Relaxed structures: Pm-3m PaIr3(110) on Pnma LaFeO3(100)

2 cells of PaIr3(110) on 1 of LaFeO3(100), with [1-10] along [001]; the film is strained by −3.4% and −3.5% in the plane and +4.0% along its normal. The learned potential PET-MAD placed the film on the substrate, for up to three pairs of terminations. DFT then relaxed up to 6 Å on each side of the interface, with the rest of the substrate held and the rest of the film rigid, and the same atoms of each slab alone.

The interface (14 Fe, 30 Ir, 14 La, 42 O and 10 Pa atoms), relaxed in r2SCAN+rVV10:
110
Lattice="5.5332 0 0 0 7.8196 0 0 0 48" pbc="T T F"
O 3.807 0.089 7.036
O 3.803 3.819 7.036
O 0.402 1.957 7.906
La 2.934 5.866 7.866
Fe 5.383 0.086 8.081
La 2.817 1.957 8.088
Fe 5.381 3.827 8.079
O 5.338 5.861 8.072
O 1.54 4.141 9.106
O 1.538 7.588 9.103
O 4.352 0.262 9.675
O 4.351 3.643 9.673
La 0.08 5.864 10.556
Fe 2.748 0.021 10.736
O 2.384 1.955 10.698
Fe 2.749 3.89 10.737
O 3.104 5.865 10.724
La 5.513 1.955 10.94
O 1.223 4.206 11.959
O 1.223 7.522 11.96
O 3.972 0.311 12.3
O 3.972 3.599 12.3
La 2.731 5.865 13.338
O 0.413 1.955 13.426
Fe 0 0 13.504
Fe 0 3.91 13.504
O 5.12 5.865 13.582
La 2.802 1.955 13.67
O 1.561 4.221 14.707
O 1.561 7.508 14.707
O 4.328 0.311 15.072
O 4.328 3.599 15.072
La 0.035 5.865 16.11
O 2.353 1.955 16.198
Fe 2.767 0 16.276
Fe 2.767 3.91 16.276
La 5.498 1.955 16.442
O 3.18 5.865 16.354
O 1.206 4.221 17.479
O 1.206 7.508 17.479
O 3.972 0.311 17.844
O 3.972 3.599 17.844
La 2.731 5.865 18.882
Fe 0 0 19.047
O 0.413 1.955 18.97
Fe 0 3.91 19.047
O 5.12 5.865 19.125
La 2.802 1.955 19.213
O 1.561 4.221 20.251
O 1.561 7.508 20.251
O 4.341 0.328 20.617
O 4.341 3.578 20.617
La 0.042 5.862 21.72
O 2.424 1.951 21.773
Fe 2.776 3.925 21.782
O 3.165 5.861 21.818
Fe 2.776 7.797 21.782
La 5.479 1.953 22.029
O 1.23 4.102 23.007
O 1.231 7.617 23.009
O 4.024 0.181 23.412
O 4.024 3.713 23.413
La 2.687 5.857 24.29
La 2.638 1.947 24.375
O 5.372 5.856 24.621
O 0.176 1.948 24.659
Fe 5.486 7.801 24.849
Fe 5.484 3.912 24.854
O 1.939 3.966 25.654
O 1.938 7.745 25.654
Ir 4.787 1.947 26.595
Ir 4.743 5.86 26.61
Pa 2.842 3.914 27.582
Pa 2.841 7.793 27.582
Ir 0.139 3.909 28.09
Ir 0.139 7.801 28.092
Ir 1.617 1.943 29.292
Ir 4.303 1.944 29.287
Ir 1.616 5.853 29.319
Ir 4.31 5.854 29.325
Pa 0.221 3.892 30.827
Ir 2.984 3.893 30.788
Pa 0.221 7.813 30.828
Ir 2.984 7.813 30.788
Ir 1.605 1.944 32.301
Ir 4.371 1.942 32.304
Ir 1.605 5.854 32.301
Ir 4.371 5.852 32.304
Ir 0.221 3.896 33.791
Pa 2.988 3.898 33.792
Ir 0.221 7.806 33.791
Pa 2.988 7.807 33.792
Ir 1.604 1.942 35.283
Ir 4.372 1.944 35.28
Ir 1.604 5.852 35.283
Ir 4.372 5.854 35.28
Pa 0.232 3.895 36.78
Ir 2.99 3.898 36.829
Pa 0.232 7.805 36.78
Ir 2.99 7.807 36.829
Ir 1.638 1.941 38.313
Ir 4.32 1.942 38.275
Ir 1.638 5.851 38.313
Ir 4.32 5.851 38.275
Ir 0.202 3.897 39.634
Ir 0.202 7.807 39.634
Pa 2.832 3.898 40.016
Pa 2.832 7.807 40.016
Ir 4.441 1.941 40.925
Ir 4.441 5.851 40.925

The strained slab of Pm-3m PaIr3(110) alone (30 Ir and 10 Pa atoms), relaxed in r2SCAN+rVV10:
40
Lattice="5.5332 0 0 0 7.8196 0 0 0 28" pbc="T T F"
Ir 4.494 1.922 6.932
Ir 4.494 5.832 6.932
Pa 2.886 3.877 7.865
Pa 2.886 7.787 7.864
Ir 0.241 3.877 8.217
Ir 0.241 7.787 8.217
Ir 1.68 1.922 9.525
Ir 1.68 5.832 9.525
Ir 4.394 1.922 9.595
Ir 4.394 5.832 9.595
Ir 3.03 3.877 11.005
Ir 3.03 7.787 11.005
Pa 0.278 3.877 11.052
Pa 0.278 7.787 11.052
Ir 1.651 1.923 12.513
Ir 4.416 1.921 12.516
Ir 1.651 5.833 12.513
Ir 4.416 5.831 12.516
Ir 0.267 3.876 14.002
Pa 3.033 3.877 14.003
Ir 0.267 7.785 14.002
Pa 3.033 7.787 14.003
Ir 1.65 1.921 15.494
Ir 4.417 1.923 15.491
Ir 1.65 5.831 15.494
Ir 4.417 5.833 15.491
Pa 0.278 3.875 16.992
Ir 3.036 3.877 17.04
Pa 0.278 7.785 16.992
Ir 3.036 7.787 17.04
Ir 1.683 1.92 18.525
Ir 4.365 1.921 18.487
Ir 1.683 5.83 18.525
Ir 4.365 5.831 18.487
Ir 0.247 3.876 19.846
Ir 0.247 7.786 19.846
Pa 2.878 3.877 20.228
Pa 2.878 7.787 20.228
Ir 4.486 1.92 21.136
Ir 4.486 5.83 21.136

The strained slab of Pm-3m PaIr3(110) alone (30 Ir and 10 Pa atoms), relaxed in r2SCAN+rVV10:
40
Lattice="5.5332 0 0 0 7.8196 0 0 0 26.88" pbc="T T F"
Pa 0.797 2.318 6.894
Pa 0.797 6.228 6.894
Ir 3.563 2.318 7.074
Ir 3.563 6.228 7.074
Ir 2.153 0.363 8.257
Ir 4.974 0.363 8.256
Ir 2.153 4.273 8.257
Ir 4.974 4.273 8.256
Ir 0.797 2.318 9.831
Ir 0.797 6.228 9.831
Pa 3.564 2.318 9.866
Pa 3.564 6.228 9.866
Ir 2.173 0.363 11.345
Ir 4.955 0.363 11.346
Ir 2.173 4.273 11.345
Ir 4.955 4.273 11.346
Pa 0.798 2.319 12.816
Ir 3.564 2.318 12.816
Pa 0.798 6.229 12.816
Ir 3.564 6.228 12.816
Ir 2.181 0.363 14.307
Ir 4.947 0.365 14.305
Ir 2.181 4.273 14.307
Ir 4.947 4.275 14.305
Ir 0.795 2.319 15.81
Pa 3.562 2.316 15.809
Ir 0.795 6.229 15.81
Pa 3.562 6.226 15.809
Ir 2.166 0.363 17.274
Ir 4.962 0.362 17.277
Ir 2.166 4.273 17.274
Ir 4.962 4.271 17.277
Ir 3.563 2.319 18.686
Ir 3.563 6.229 18.686
Pa 0.795 2.316 18.924
Pa 0.795 6.226 18.924
Ir 2.253 0.359 20.071
Ir 4.879 0.365 20.073
Ir 2.253 4.268 20.071
Ir 4.879 4.274 20.073
